Relaxed crystal structures

NaSn3As4 (R-3m), relaxed in r2SCAN:
{"group": "R-3m", "cell": {"a": 4.005, "c": 41.72}, "sites": [["Na", "3a", 0, 0, 0], ["Sn", "3b", 0, 0, 0.5], ["Sn", "6c", 0, 0, 0.2507], ["As", "6c", 0, 0, 0.3829], ["As", "6c", 0, 0, 0.1283]]}

ThSnAs (P4/nmm), relaxed in r2SCAN:
{"group": "P4/nmm", "origin": 2, "cell": {"a": 4.239, "c": 8.833}, "sites": [["Sn", "2a", 0.75, 0.25, 0], ["Th", "2c", 0.25, 0.25, 0.3069], ["As", "2c", 0.25, 0.25, 0.6461]]}

YSn3As4 (R-3m), relaxed in r2SCAN:
{"group": "R-3m", "cell": {"a": 4.08, "c": 40.456}, "sites": [["Y", "3a", 0, 0, 0], ["Sn", "3b", 0, 0, 0.5], ["Sn", "6c", 0, 0, 0.2498], ["As", "6c", 0, 0, 0.376], ["As", "6c", 0, 0, 0.1278]]}

YSn3As4 (P4/mmm), relaxed in r2SCAN:
{"group": "P4/mmm", "cell": {"a": 4.06, "c": 11.775}, "sites": [["Y", "1a", 0, 0, 0], ["As", "1c", 0.5, 0.5, 0], ["Sn", "2h", 0.5, 0.5, 0.2518], ["As", "2g", 0, 0, 0.2527], ["Sn", "1b", 0, 0, 0.5], ["As", "1d", 0.5, 0.5, 0.5]]}

CaSnAs (P4/nmm), relaxed in PBEsol:
{"group": "P4/nmm", "origin": 2, "cell": {"a": 4.208, "c": 8.914}, "sites": [["Sn", "2c", 0.25, 0.25, 0.0462], ["As", "2c", 0.25, 0.25, 0.3337], ["Ca", "2c", 0.25, 0.25, 0.6641]]}

YbSnAs (P4/nmm), relaxed in PBEsol:
{"group": "P4/nmm", "origin": 2, "cell": {"a": 4.151, "c": 8.68}, "sites": [["Sn", "2c", 0.25, 0.25, 0.042], ["As", "2c", 0.25, 0.25, 0.3414], ["Yb", "2c", 0.25, 0.25, 0.6709]]}

CaSnAs (Pnma), relaxed in r2SCAN:
{"group": "Pnma", "cell": {"a": 7.134, "b": 3.948, "c": 11.169}, "sites": [["Ca", "4c", 0.1554, 0.25, 0.6338], ["Sn", "4c", 0.1238, 0.25, -0.0726], ["As", "4c", 0.1629, 0.25, 0.3356]]}

CaSnAs (P4/nmm), relaxed in r2SCAN:
{"group": "P4/nmm", "origin": 2, "cell": {"a": 4.234, "c": 8.669}, "sites": [["Sn", "2a", 0.75, 0.25, 0], ["Ca", "2c", 0.25, 0.25, 0.3473], ["As", "2c", 0.25, 0.25, 0.6963]]}
